Relaxed surfaces of Ti4N5 (I4/m)

Miller indices refer to the conventional cell with roughly a = 6.6 Å, c = 4.2 Å. A slab's termination, or an adsorbate's site, needn't be the most stable one. Unless it was free, the lattice is the bulk crystal's, which may come from another functional.

A (001) slab (25 N and 20 Ti atoms), relaxed in r2SCAN:
45
Lattice="6.6552 0 0 0 6.6552 0 0 0 22.9663" pbc="T T F"
N 3.328 3.328 7.161
N 4.512 0.714 7.394
N 0.714 2.143 7.394
N 5.941 4.512 7.394
N 2.143 5.941 7.394
Ti 2.63 1.354 7.457
Ti 5.301 2.63 7.457
Ti 1.354 4.025 7.457
Ti 4.025 5.301 7.457
Ti 4.743 0.669 9.433
N 2.609 1.266 9.386
Ti 0.669 1.912 9.433
N 5.389 2.609 9.386
N 1.266 4.046 9.386
Ti 5.986 4.743 9.433
N 4.046 5.389 9.386
Ti 1.912 5.986 9.433
N 0 0 9.46
N 4.554 0.71 11.483
Ti 2.642 1.407 11.483
N 0.71 2.102 11.483
Ti 5.248 2.642 11.483
N 3.328 3.328 11.483
Ti 1.407 4.013 11.483
N 5.945 4.554 11.483
Ti 4.013 5.248 11.483
N 2.102 5.945 11.483
N 0 0 13.507
Ti 4.743 0.669 13.533
Ti 0.669 1.912 13.533
Ti 5.986 4.743 13.533
Ti 1.912 5.986 13.533
N 2.609 1.266 13.58
N 5.389 2.609 13.58
N 1.266 4.046 13.58
N 4.046 5.389 13.58
Ti 2.63 1.354 15.509
Ti 5.301 2.63 15.509
Ti 1.354 4.025 15.509
Ti 4.025 5.301 15.509
N 4.512 0.714 15.572
N 0.714 2.143 15.572
N 5.941 4.512 15.572
N 2.143 5.941 15.572
N 3.328 3.328 15.805

A (100) slab (40 N and 32 Ti atoms), relaxed in r2SCAN:
72
Lattice="6.6552 0 0 0 8.2663 0 0 0 28.0104" pbc="T T F"
N 6.337 2.067 7.241
Ti 4.656 2.067 7.922
N 4.465 4.205 8.085
N 4.465 8.194 8.085
Ti 4.346 6.2 8.186
N 2.575 2.067 8.408
N 2.554 6.2 8.575
Ti 0.582 2.067 8.786
Ti 2.686 0.135 8.91
Ti 2.686 3.998 8.91
N 0.718 0.004 9.364
N 0.718 4.13 9.364
Ti 0.824 6.2 9.524
N 5.425 2.067 9.739
N 5.434 6.2 9.81
Ti 5.353 0.027 9.904
Ti 5.353 4.106 9.904
N 3.324 0.087 10.677
N 3.324 4.046 10.677
Ti 1.349 0.096 11.424
Ti 1.349 4.037 11.424
N 1.241 6.2 11.36
N 1.223 2.067 11.48
N 5.937 0.019 11.87
N 5.937 4.114 11.87
Ti 5.962 6.2 12.141
Ti 6.003 2.067 12.217
Ti 4.026 0.026 12.593
Ti 4.026 4.107 12.593
N 4.028 6.2 12.704
N 4.034 2.067 12.785
N 2.09 0.005 13.287
Ti 2.012 2.067 13.341
N 2.09 4.128 13.287
Ti 1.995 6.2 13.253
N 0.003 6.2 13.959
N 6.652 2.067 14.051
N 4.565 4.138 14.724
Ti 4.643 6.2 14.67
N 4.565 8.261 14.724
Ti 4.66 2.067 14.757
N 2.621 6.2 15.226
N 2.628 2.067 15.306
Ti 2.63 4.16 15.417
Ti 2.63 8.24 15.417
Ti 0.653 6.2 15.793
Ti 0.693 2.067 15.87
N 0.718 4.152 16.141
N 0.718 8.247 16.141
N 5.432 6.2 16.53
Ti 5.306 4.229 16.586
Ti 5.306 8.17 16.586
N 5.415 2.067 16.651
N 3.331 4.22 17.333
N 3.331 8.179 17.333
Ti 1.303 4.16 18.106
Ti 1.303 8.239 18.106
N 1.221 2.067 18.201
N 1.23 6.2 18.272
Ti 5.831 2.067 18.487
N 5.938 4.137 18.646
N 5.938 8.263 18.646
Ti 3.97 4.268 19.101
Ti 3.97 8.131 19.101
Ti 6.073 6.2 19.224
N 4.101 2.067 19.436
N 4.081 6.2 19.602
Ti 2.309 2.067 19.825
N 2.19 0.072 19.926
N 2.19 4.061 19.926
Ti 1.999 6.2 20.088
N 0.318 6.2 20.769

A (101) slab (15 N and 12 Ti atoms), relaxed in r2SCAN:
27
Lattice="5.1397 0 0 0.8309 5.0721 0 0 0 24.4692" pbc="T T F"
N 0.815 3.555 7.454
Ti 4.429 0.193 7.91
N 3.465 1.978 8.109
Ti 2.399 3.72 8.44
N 0.85 0.694 8.707
Ti 5.06 2.648 9.036
N 4.153 4.466 9.322
Ti 2.49 1.189 9.763
N 1.712 3.063 10.074
N 4.263 1.996 10.866
Ti 3.497 3.836 11.295
N 1.795 0.609 11.577
Ti 0.809 2.452 11.852
N 5.14 4.366 12.235
Ti 3.5 1.208 12.618
N 2.513 3.051 12.892
Ti 1.643 4.896 13.174
N 5.186 1.665 13.604
N 2.597 0.597 14.396
Ti 1.819 2.472 14.706
N 0.986 4.266 15.147
Ti 4.388 1.012 15.433
N 3.459 2.966 15.762
Ti 2.741 5.013 16.03
N 0.844 1.682 16.36
Ti 5.019 3.467 16.559
N 3.493 0.105 17.015
